Relaxed structures from a DFT study of these cases:
- HfCl4 adsorbed on a full inhibitor layer of aniline (bound by aniline → C6H6N* + ½ H2; 4.5 per nm²) on bare TiN(100)
- the reaction HfCl4 → HfCl3* + Cl* at a full inhibitor layer of aniline (bound by aniline → C6H6N* + ½ H2; 4.5 per nm²) on bare TiN(100)
- the reaction [C6H6N]* + HfCl4 → Cl* + [C6H6N]HfCl3 at a full inhibitor layer of aniline (bound by aniline → C6H6N* + ½ H2; 4.5 per nm²) on bare TiN(100)
- HfCl4 adsorbed on a full inhibitor layer of aniline (bound by aniline → C6H6N* + ½ H2; 4.5 per nm²), less one molecule per cell, on bare TiN(100)
- the reaction HfCl4 → HfCl3* + Cl* at a full inhibitor layer of aniline (bound by aniline → C6H6N* + ½ H2; 4.5 per nm²), less one molecule per cell, on bare TiN(100)
- the reaction [C6H5N]H* + HfCl4 → [C6H5N]HfCl3* + HCl at a full inhibitor layer of aniline (bound by aniline → C6H6N* + ½ H2; 4.5 per nm²), less one molecule per cell, on bare TiN(100)

They can include metastable forms and reference structures, such as a clean host or a free molecule. Learned potentials proposed many of the starting structures, and made any amorphous part.

A slab (C42Cl4H42HfN87Ti80), relaxed in r2SCAN+rVV10 with the first 80 atoms held:
256
Lattice="13.3585 0 0 0 13.3585 0 0 0 30" pbc="T T F"
N 0 0 6
N 6.679 0 6
Ti 4.676 0.668 6
Ti 11.355 0.668 6
N 2.672 1.336 6
N 9.351 1.336 6
Ti 0.668 2.004 6
Ti 7.347 2.004 6
N 5.343 2.672 6
N 12.023 2.672 6
Ti 3.34 3.34 6
Ti 10.019 3.34 6
N 1.336 4.008 6
N 8.015 4.008 6
Ti 6.011 4.676 6
Ti 12.691 4.676 6
N 4.008 5.343 6
N 10.687 5.343 6
Ti 2.004 6.011 6
Ti 8.683 6.011 6
N 0 6.679 6
N 6.679 6.679 6
Ti 4.676 7.347 6
Ti 11.355 7.347 6
N 2.672 8.015 6
N 9.351 8.015 6
Ti 0.668 8.683 6
Ti 7.347 8.683 6
N 5.343 9.351 6
N 12.023 9.351 6
Ti 3.34 10.019 6
Ti 10.019 10.019 6
N 1.336 10.687 6
N 8.015 10.687 6
Ti 6.011 11.355 6
Ti 12.691 11.355 6
N 4.008 12.023 6
N 10.687 12.023 6
Ti 2.004 12.691 6
Ti 8.683 12.691 6
Ti 0 0 8.112
Ti 6.679 0 8.112
N 4.676 0.668 8.112
N 11.355 0.668 8.112
Ti 2.672 1.336 8.112
Ti 9.351 1.336 8.112
N 0.668 2.004 8.112
N 7.347 2.004 8.112
Ti 5.343 2.672 8.112
Ti 12.023 2.672 8.112
N 3.34 3.34 8.112
N 10.019 3.34 8.112
Ti 1.336 4.008 8.112
Ti 8.015 4.008 8.112
N 6.011 4.676 8.112
N 12.691 4.676 8.112
Ti 4.008 5.343 8.112
Ti 10.687 5.343 8.112
N 2.004 6.011 8.112
N 8.683 6.011 8.112
Ti 0 6.679 8.112
Ti 6.679 6.679 8.112
N 4.676 7.347 8.112
N 11.355 7.347 8.112
Ti 2.672 8.015 8.112
Ti 9.351 8.015 8.112
N 0.668 8.683 8.112
N 7.347 8.683 8.112
Ti 5.343 9.351 8.112
Ti 12.023 9.351 8.112
N 3.34 10.019 8.112
N 10.019 10.019 8.112
Ti 1.336 10.687 8.112
Ti 8.015 10.687 8.112
N 6.011 11.355 8.112
N 12.691 11.355 8.112
Ti 4.008 12.023 8.112
Ti 10.687 12.023 8.112
N 2.004 12.691 8.112
N 8.683 12.691 8.112
N -0.001 0.008 10.242
Ti 4.691 0.655 10.228
Ti 11.349 0.656 10.237
N 2.677 1.329 10.24
N 9.354 1.33 10.24
Ti 0.685 2.033 10.221
Ti 7.357 1.994 10.235
N 5.341 2.677 10.24
N 12.018 2.678 10.243
Ti 3.315 3.346 10.223
Ti 9.992 3.355 10.224
Ti 6.055 4.689 10.227
Ti 12.727 4.692 10.227
N 4.007 5.343 10.246
N 10.685 5.345 10.248
Ti 1.959 6 10.222
Ti 8.641 6.002 10.22
Ti 4.698 7.334 10.218
Ti 11.379 7.334 10.223
N 2.677 8.008 10.237
N 9.356 8.009 10.234
Ti 0.67 8.681 10.229
Ti 7.346 8.679 10.229
N 5.336 9.361 10.242
N 12.015 9.35 10.239
Ti 3.309 10.036 10.226
Ti 9.996 10.041 10.226
Ti 12.725 11.338 10.224
Ti 6.049 11.372 10.239
N 4.013 12.021 10.246
Ti 1.991 12.68 10.225
Ti 8.65 12.681 10.23
N 6.678 0.005 10.261
N 1.338 4.01 10.252
N 8.017 3.999 10.253
N 6.676 6.686 10.255
N 13.356 6.687 10.258
N 1.337 10.683 10.254
N 8.016 10.681 10.256
N 10.689 12.022 10.258
Ti 9.361 1.334 12.233
Ti 5.353 2.66 12.218
Ti 12.034 2.663 12.227
Ti 4.003 5.349 12.235
Ti 10.678 5.347 12.237
Ti 2.663 8.024 12.221
Ti 9.337 8.015 12.22
Ti 5.349 9.346 12.225
Ti 12.029 9.352 12.229
Ti 3.992 12.031 12.242
Ti 13.35 13.355 12.23
N 4.652 0.669 12.336
Ti 2.649 1.346 12.262
N 0.661 1.998 12.337
N 7.351 1.999 12.336
N 3.367 3.34 12.322
N 10.036 3.335 12.348
N 6.001 4.679 12.327
N 12.684 4.682 12.338
N 2.017 6.017 12.333
N 8.691 6.019 12.326
N 11.326 7.346 12.331
N 4.642 7.351 12.324
N 0.671 8.685 12.33
N 7.347 8.682 12.33
N 10.043 10.007 12.327
N 12.687 11.359 12.34
Ti 10.697 12.022 12.277
N 2 12.703 12.34
N 8.701 12.692 12.332
N 11.36 0.673 12.389
N 3.348 10.017 12.353
N 6.007 11.357 12.354
Ti 1.367 4.004 12.518
Ti 8.036 4.001 12.522
Ti 6.645 6.68 12.497
Ti 13.332 6.671 12.528
Ti 1.349 10.687 12.536
Ti 8.054 10.674 12.468
Ti 6.66 13.343 12.54
H 3.182 1.883 14.267
H 9.725 8.442 14.346
N 6.627 0.154 14.511
N 1.421 3.915 14.481
N 8.005 4.078 14.478
H 4.983 4.663 14.511
N 13.285 6.845 14.493
N 6.542 6.852 14.482
H 2.742 8.482 14.454
N 8.168 10.668 14.49
N 1.309 10.763 14.51
H 9.451 1.811 14.565
H 11.749 4.641 14.556
H 5.302 11.189 14.642
H 7.583 4.969 14.738
H 7.14 0.99 14.787
H 0.513 7.624 14.79
H 7.127 7.625 14.792
H 7.761 11.533 14.843
H 0.816 11.588 14.843
H 0.982 4.718 14.924
C 2.465 1.797 15.087
C 9.257 8.649 15.305
C 1.642 2.908 15.383
C 2.416 8.803 15.441
Cl 11.088 11.735 15.395
C 9.088 2.173 15.526
C 5.028 5.202 15.454
C 11.851 5.154 15.508
C 5.823 6.363 15.547
C 8.565 9.877 15.497
C 8.341 3.364 15.591
C 12.648 6.313 15.588
C 1.706 10.011 15.583
C 5.34 11.736 15.578
C 6.015 12.972 15.622
H 3.285 13.284 15.743
C 2.629 0.753 15.992
H 9.96 6.81 16.122
C 9.455 7.746 16.33
H 3.28 7.089 16.371
H 3.84 3.747 16.478
C 2.771 8.029 16.533
H 10.133 0.65 16.57
H 10.733 3.676 16.565
C 11.296 4.593 16.649
C 4.419 4.657 16.577
C 9.492 1.516 16.677
C 1.065 2.95 16.669
H 4.306 10.215 16.67
C 4.797 11.179 16.728
C 5.919 6.976 16.814
C 6.089 0.274 16.866
H 6.592 1.234 16.922
H 0.47 3.813 16.945
C 7.981 3.825 16.877
C 12.815 6.899 16.86
H 0.044 7.806 16.944
H 6.488 7.894 16.904
C 8.328 10.232 16.863
C 1.408 10.419 16.9
H 7.402 4.738 16.959
H 0.872 11.351 17.045
H 7.74 11.127 17.062
C 2.002 0.791 17.228
C 1.245 1.914 17.566
C 9.023 8.028 17.628
Hf 10.582 11.412 17.748
C 4.567 5.251 17.826
C 2.472 8.456 17.823
C 9.155 1.999 17.934
C 11.493 5.168 17.898
C 5.321 6.419 17.93
C 8.49 9.277 17.888
C 4.888 11.839 17.948
H 2.137 13.339 17.932
C 8.382 3.156 18.018
C 12.255 6.33 17.99
C 1.796 9.662 17.992
C 5.534 13.072 18.003
Cl 12.115 13.08 18.317
H 9.164 7.304 18.419
H 0.783 1.979 18.544
H 4.101 4.81 18.698
H 2.752 7.849 18.674
Cl 11.756 9.667 18.674
H 9.491 1.489 18.826
H 11.064 4.71 18.781
H 4.461 11.396 18.84
H 5.61 0.247 18.943
H 5.433 6.912 18.89
H 8.182 9.543 18.892
H 8.099 3.55 18.987
H 12.416 6.802 18.952
H 1.55 10.013 18.988
Cl 9.02 12.17 19.327

A slab (C42Cl4H42HfN87Ti80), relaxed in r2SCAN+rVV10 with the first 80 atoms held:
256
Lattice="13.3585 0 0 0 13.3585 0 0 0 30" pbc="T T F"
N 0 0 6
N 6.679 0 6
Ti 4.676 0.668 6
Ti 11.355 0.668 6
N 2.672 1.336 6
N 9.351 1.336 6
Ti 0.668 2.004 6
Ti 7.347 2.004 6
N 5.343 2.672 6
N 12.023 2.672 6
Ti 3.34 3.34 6
Ti 10.019 3.34 6
N 1.336 4.008 6
N 8.015 4.008 6
Ti 6.011 4.676 6
Ti 12.691 4.676 6
N 4.008 5.343 6
N 10.687 5.343 6
Ti 2.004 6.011 6
Ti 8.683 6.011 6
N 0 6.679 6
N 6.679 6.679 6
Ti 4.676 7.347 6
Ti 11.355 7.347 6
N 2.672 8.015 6
N 9.351 8.015 6
Ti 0.668 8.683 6
Ti 7.347 8.683 6
N 5.343 9.351 6
N 12.023 9.351 6
Ti 3.34 10.019 6
Ti 10.019 10.019 6
N 1.336 10.687 6
N 8.015 10.687 6
Ti 6.011 11.355 6
Ti 12.691 11.355 6
N 4.008 12.023 6
N 10.687 12.023 6
Ti 2.004 12.691 6
Ti 8.683 12.691 6
Ti 0 0 8.112
Ti 6.679 0 8.112
N 4.676 0.668 8.112
N 11.355 0.668 8.112
Ti 2.672 1.336 8.112
Ti 9.351 1.336 8.112
N 0.668 2.004 8.112
N 7.347 2.004 8.112
Ti 5.343 2.672 8.112
Ti 12.023 2.672 8.112
N 3.34 3.34 8.112
N 10.019 3.34 8.112
Ti 1.336 4.008 8.112
Ti 8.015 4.008 8.112
N 6.011 4.676 8.112
N 12.691 4.676 8.112
Ti 4.008 5.343 8.112
Ti 10.687 5.343 8.112
N 2.004 6.011 8.112
N 8.683 6.011 8.112
Ti 0 6.679 8.112
Ti 6.679 6.679 8.112
N 4.676 7.347 8.112
N 11.355 7.347 8.112
Ti 2.672 8.015 8.112
Ti 9.351 8.015 8.112
N 0.668 8.683 8.112
N 7.347 8.683 8.112
Ti 5.343 9.351 8.112
Ti 12.023 9.351 8.112
N 3.34 10.019 8.112
N 10.019 10.019 8.112
Ti 1.336 10.687 8.112
Ti 8.015 10.687 8.112
N 6.011 11.355 8.112
N 12.691 11.355 8.112
Ti 4.008 12.023 8.112
Ti 10.687 12.023 8.112
N 2.004 12.691 8.112
N 8.683 12.691 8.112
N 13.354 0.006 10.245
Ti 4.684 0.657 10.228
Ti 11.341 0.664 10.238
N 2.676 1.332 10.248
N 9.351 1.331 10.243
Ti 0.687 2.027 10.214
Ti 7.362 1.989 10.235
N 5.343 2.678 10.241
N 12.019 2.679 10.241
Ti 3.315 3.345 10.227
Ti 9.989 3.353 10.225
Ti 6.056 4.694 10.227
Ti 12.725 4.691 10.221
N 4.009 5.344 10.246
N 10.688 5.344 10.246
Ti 1.967 6.011 10.226
Ti 8.648 6.007 10.224
Ti 4.7 7.337 10.228
Ti 11.384 7.333 10.224
N 2.68 8.009 10.245
N 9.359 8.011 10.243
Ti 0.674 8.677 10.225
Ti 7.347 8.675 10.238
N 5.338 9.359 10.242
N 12.015 9.353 10.24
Ti 3.306 10.031 10.232
Ti 9.988 10.038 10.226
Ti 12.727 11.339 10.22
Ti 6.05 11.367 10.236
N 4.012 12.02 10.25
Ti 1.993 12.684 10.227
Ti 8.647 12.687 10.227
N 6.673 0.004 10.259
N 1.339 4.013 10.253
N 8.017 4.001 10.256
N 0.001 6.684 10.256
N 6.681 6.686 10.261
N 1.336 10.683 10.254
N 8.015 10.68 10.258
N 10.687 12.023 10.25
Ti 5.352 2.659 12.216
Ti 12.042 2.66 12.222
Ti 10.698 5.339 12.249
Ti 4.012 5.351 12.235
Ti 9.347 8.022 12.223
Ti 5.359 9.343 12.224
Ti 12.032 9.357 12.229
Ti 10.69 12.028 12.24
Ti 13.353 13.349 12.237
N 4.642 0.673 12.325
Ti 9.347 1.331 12.274
Ti 2.644 1.354 12.286
N 0.654 1.999 12.289
N 7.341 1.989 12.312
N 3.364 3.345 12.335
N 10.042 3.347 12.308
N 6.017 4.676 12.33
N 12.675 4.68 12.325
N 2.016 6.02 12.348
N 8.704 6.016 12.334
N 4.66 7.352 12.341
N 11.34 7.362 12.33
Ti 2.659 8.019 12.252
N 0.668 8.675 12.303
N 3.351 10.028 12.335
N 6.004 11.354 12.333
Ti 3.989 12.031 12.251
N 1.998 12.693 12.338
N 8.69 12.696 12.332
N 11.363 0.67 12.386
N 7.353 8.68 12.351
N 10.037 10.015 12.352
N 12.68 11.364 12.358
Ti 1.37 4.033 12.485
Ti 8.04 4.003 12.494
Ti 6.663 6.665 12.527
Ti 13.326 6.693 12.523
Ti 1.34 10.681 12.514
Ti 8.054 10.682 12.502
Ti 6.649 13.346 12.513
H 10.057 2.066 14.174
H 3.24 8.769 14.231
H 4.882 4.692 14.388
H 10.639 6.208 14.387
N 6.457 0.126 14.491
H 3.106 1.905 14.533
N 1.278 3.846 14.455
N 8.038 3.812 14.466
N 6.649 6.723 14.525
N 13.289 6.711 14.5
N 1.215 10.525 14.486
N 8.052 10.814 14.502
H 5.331 11.065 14.695
H 7.583 11.702 14.707
H 6.931 0.969 14.812
H 0.635 4.528 14.846
H 9.623 8.641 14.794
C 2.123 1.628 14.927
H 7.428 4.483 14.921
H 0.819 7.019 14.893
H 7.283 7.436 14.883
H 0.558 11.18 14.903
C 9.371 1.848 14.991
C 1.142 2.635 15.079
C 2.648 8.666 15.139
C 8.408 2.825 15.334
C 11.153 5.814 15.264
C 5.089 5.054 15.39
C 1.654 9.629 15.42
H 2.701 12.965 15.353
C 5.551 13.072 15.45
H 10.421 0.069 15.544
C 1.935 0.361 15.473
C 12.51 6.138 15.473
C 5.021 11.765 15.464
C 6.032 6.089 15.575
C 9.168 9.018 15.71
C 8.345 10.172 15.652
C 9.674 0.794 15.845
C 13.345 2.321 15.822
H 3.878 7.081 15.867
H 12.584 3.084 15.957
H 9.352 5.017 16.072
C 3.102 7.788 16.117
C 0.783 0.069 16.193
H 3.702 3.684 16.268
C 10.401 5.196 16.255
C 13.179 1.063 16.374
C 5.181 0.57 16.508
H 5.534 1.594 16.494
C 4.444 4.452 16.462
C 4.271 11.314 16.547
C 7.852 2.741 16.629
H 3.944 10.283 16.569
C 13.056 5.815 16.736
C 1.158 9.653 16.74
H 0.663 12.464 16.67
H 7.146 3.504 16.945
H 0.734 6.069 16.928
C 6.317 6.454 16.91
H 10.177 7.59 16.936
C 9.516 8.448 16.918
C 7.832 10.662 16.885
Cl 11.279 11.248 16.882
H 7.177 11.524 16.865
H 12.289 0.85 16.956
H 0.409 10.39 16.995
C 9.06 0.69 17.085
H 7.036 7.248 17.09
C 2.602 7.839 17.411
C 8.174 1.696 17.477
C 10.968 4.853 17.475
C 4.408 0.118 17.563
C 3.964 12.156 17.606
C 12.303 5.179 17.706
C 1.633 8.794 17.713
H 9.288 13.223 17.746
C 4.734 4.835 17.767
C 5.682 5.838 17.975
C 9.038 8.978 18.133
C 8.137 10.062 18.079
H 10.374 4.36 18.234
H 2.977 7.163 18.167
H 4.147 0.806 18.361
H 3.373 11.796 18.439
H 7.713 1.652 18.457
H 4.228 4.37 18.603
H 12.765 4.937 18.656
H 1.241 8.872 18.72
H 5.922 6.154 18.984
H 9.147 8.403 19.049
Hf 11.191 10.264 19.024
H 7.692 10.437 18.992
Cl 11.898 8.09 19.477
Cl 13.166 11.321 19.707
Cl 9.817 11.157 20.675

A slab (C42H42N87Ti80), relaxed in r2SCAN+rVV10 with the first 80 atoms held:
251
Lattice="13.3585 0 0 0 13.3585 0 0 0 27.5" pbc="T T F"
N 0 0 6
N 6.679 0 6
Ti 4.676 0.668 6
Ti 11.355 0.668 6
N 2.672 1.336 6
N 9.351 1.336 6
Ti 0.668 2.004 6
Ti 7.347 2.004 6
N 5.343 2.672 6
N 12.023 2.672 6
Ti 3.34 3.34 6
Ti 10.019 3.34 6
N 1.336 4.008 6
N 8.015 4.008 6
Ti 6.011 4.676 6
Ti 12.691 4.676 6
N 4.008 5.343 6
N 10.687 5.343 6
Ti 2.004 6.011 6
Ti 8.683 6.011 6
N 0 6.679 6
N 6.679 6.679 6
Ti 4.676 7.347 6
Ti 11.355 7.347 6
N 2.672 8.015 6
N 9.351 8.015 6
Ti 0.668 8.683 6
Ti 7.347 8.683 6
N 5.343 9.351 6
N 12.023 9.351 6
Ti 3.34 10.019 6
Ti 10.019 10.019 6
N 1.336 10.687 6
N 8.015 10.687 6
Ti 6.011 11.355 6
Ti 12.691 11.355 6
N 4.008 12.023 6
N 10.687 12.023 6
Ti 2.004 12.691 6
Ti 8.683 12.691 6
Ti 0 0 8.112
Ti 6.679 0 8.112
N 4.676 0.668 8.112
N 11.355 0.668 8.112
Ti 2.672 1.336 8.112
Ti 9.351 1.336 8.112
N 0.668 2.004 8.112
N 7.347 2.004 8.112
Ti 5.343 2.672 8.112
Ti 12.023 2.672 8.112
N 3.34 3.34 8.112
N 10.019 3.34 8.112
Ti 1.336 4.008 8.112
Ti 8.015 4.008 8.112
N 6.011 4.676 8.112
N 12.691 4.676 8.112
Ti 4.008 5.343 8.112
Ti 10.687 5.343 8.112
N 2.004 6.011 8.112
N 8.683 6.011 8.112
Ti 0 6.679 8.112
Ti 6.679 6.679 8.112
N 4.676 7.347 8.112
N 11.355 7.347 8.112
Ti 2.672 8.015 8.112
Ti 9.351 8.015 8.112
N 0.668 8.683 8.112
N 7.347 8.683 8.112
Ti 5.343 9.351 8.112
Ti 12.023 9.351 8.112
N 3.34 10.019 8.112
N 10.019 10.019 8.112
Ti 1.336 10.687 8.112
Ti 8.015 10.687 8.112
N 6.011 11.355 8.112
N 12.691 11.355 8.112
Ti 4.008 12.023 8.112
Ti 10.687 12.023 8.112
N 2.004 12.691 8.112
N 8.683 12.691 8.112
N 13.354 0.007 10.241
Ti 4.685 0.656 10.228
Ti 11.341 0.667 10.234
N 2.677 1.332 10.245
N 9.35 1.331 10.241
Ti 0.688 2.027 10.212
Ti 7.361 1.988 10.236
N 5.343 2.678 10.242
N 12.019 2.68 10.238
Ti 3.316 3.346 10.227
Ti 9.987 3.355 10.224
Ti 6.055 4.692 10.229
Ti 12.726 4.69 10.221
N 4.01 5.345 10.246
N 10.688 5.344 10.245
Ti 1.968 6.011 10.228
Ti 8.648 6.007 10.224
Ti 4.703 7.336 10.228
Ti 11.385 7.333 10.223
N 2.681 8.009 10.248
N 9.359 8.01 10.239
Ti 0.675 8.675 10.224
Ti 7.348 8.679 10.235
N 5.338 9.359 10.242
N 12.015 9.353 10.237
Ti 3.308 10.031 10.235
Ti 9.981 10.038 10.22
Ti 12.728 11.339 10.216
Ti 6.054 11.365 10.235
N 4.014 12.02 10.25
N 10.687 12.024 10.244
Ti 1.994 12.684 10.225
Ti 8.644 12.686 10.222
N 6.672 0.004 10.261
N 1.34 4.013 10.254
N 8.016 4 10.259
N 0.001 6.684 10.257
N 6.681 6.686 10.262
N 1.337 10.682 10.253
N 8.015 10.682 10.257
Ti 5.351 2.66 12.22
Ti 12.042 2.662 12.218
Ti 4.011 5.353 12.237
Ti 9.349 8.023 12.22
Ti 5.36 9.343 12.227
Ti 12.036 9.356 12.223
Ti 10.69 12.03 12.229
Ti 13.352 13.351 12.232
N 4.643 0.67 12.328
Ti 9.349 1.33 12.273
Ti 2.646 1.352 12.283
N 0.655 1.997 12.289
N 7.34 1.985 12.311
N 3.364 3.346 12.34
N 10.04 3.348 12.309
N 6.017 4.676 12.342
N 12.675 4.677 12.323
Ti 10.696 5.339 12.251
N 8.705 6.015 12.333
N 4.662 7.352 12.346
N 11.342 7.364 12.326
Ti 2.662 8.022 12.254
N 0.668 8.672 12.301
N 7.357 8.682 12.339
N 10.036 10.018 12.341
N 6.008 11.354 12.341
Ti 3.986 12.029 12.25
N 1.999 12.693 12.335
N 8.691 12.698 12.326
N 11.362 0.67 12.384
N 2.018 6.019 12.353
N 3.35 10.025 12.352
N 12.674 11.367 12.35
Ti 1.371 4.027 12.485
Ti 8.038 3.999 12.495
Ti 6.668 6.666 12.522
Ti 13.325 6.689 12.517
Ti 1.339 10.685 12.495
Ti 6.65 13.343 12.519
Ti 8.056 10.683 12.554
H 10.083 2.089 14.153
H 10.606 6.25 14.335
H 4.867 4.805 14.437
H 3.213 8.876 14.395
N 6.469 0.115 14.499
H 3.112 1.91 14.53
N 1.265 3.828 14.464
N 8.02 3.775 14.477
N 13.267 6.673 14.5
N 6.691 6.781 14.518
N 1.128 10.548 14.466
N 8.087 10.771 14.511
H 9.994 8.87 14.653
H 6.941 0.963 14.809
H 0.603 4.498 14.845
H 7.349 7.485 14.848
H 5.355 11.048 14.751
H 0.404 11.17 14.812
H 7.56 11.61 14.766
C 2.135 1.619 14.927
H 7.38 4.414 14.94
H 0.793 6.96 14.916
C 9.405 1.835 14.965
C 1.145 2.616 15.087
C 11.092 5.825 15.213
C 8.422 2.788 15.329
C 2.558 8.749 15.256
H 2.732 12.958 15.326
C 5.088 5.184 15.431
C 12.453 6.108 15.449
C 1.48 9.645 15.426
H 10.485 0.058 15.466
C 1.96 0.346 15.46
C 5.052 11.76 15.513
C 5.573 13.069 15.471
C 6.062 6.196 15.586
C 9.551 9.151 15.607
C 8.562 10.154 15.642
C 9.727 0.763 15.792
C 0 2.286 15.842
H 12.591 3.039 15.99
H 9.24 5.124 15.994
H 3.796 7.237 16.123
C 0.818 0.035 16.186
C 10.292 5.259 16.197
H 3.682 3.863 16.349
C 2.942 7.884 16.274
C 13.21 1.022 16.387
C 5.19 0.589 16.506
H 5.531 1.617 16.467
C 4.443 4.618 16.521
C 7.876 2.663 16.626
H 3.951 10.305 16.632
C 4.29 11.332 16.597
H 0.719 12.417 16.644
C 12.959 5.773 16.725
H 10.834 7.851 16.719
C 0.781 9.578 16.653
C 10.046 8.589 16.777
H 13.277 10.221 16.796
H 0.644 5.98 16.934
C 6.373 6.584 16.91
C 8.072 10.532 16.913
C 9.115 0.616 17.028
H 12.326 0.805 16.977
H 7.157 3.406 16.962
H 7.303 11.296 16.965
H 7.122 7.356 17.065
C 8.217 1.6 17.445
C 10.815 4.917 17.436
C 2.269 7.87 17.488
C 4.416 0.158 17.567
C 3.976 12.196 17.636
C 12.158 5.189 17.69
C 1.177 8.721 17.661
H 9.347 13.13 17.663
C 4.757 5.024 17.814
C 5.73 6.008 17.991
C 9.55 8.975 18.017
C 8.553 9.947 18.07
H 10.184 4.463 18.19
H 4.145 0.864 18.345
H 2.587 7.201 18.278
H 7.752 1.522 18.422
H 3.381 11.851 18.472
H 0.614 8.703 18.588
H 4.252 4.586 18.666
H 12.591 4.937 18.652
H 9.937 8.525 18.923
H 5.988 6.338 18.992
H 8.147 10.26 19.026
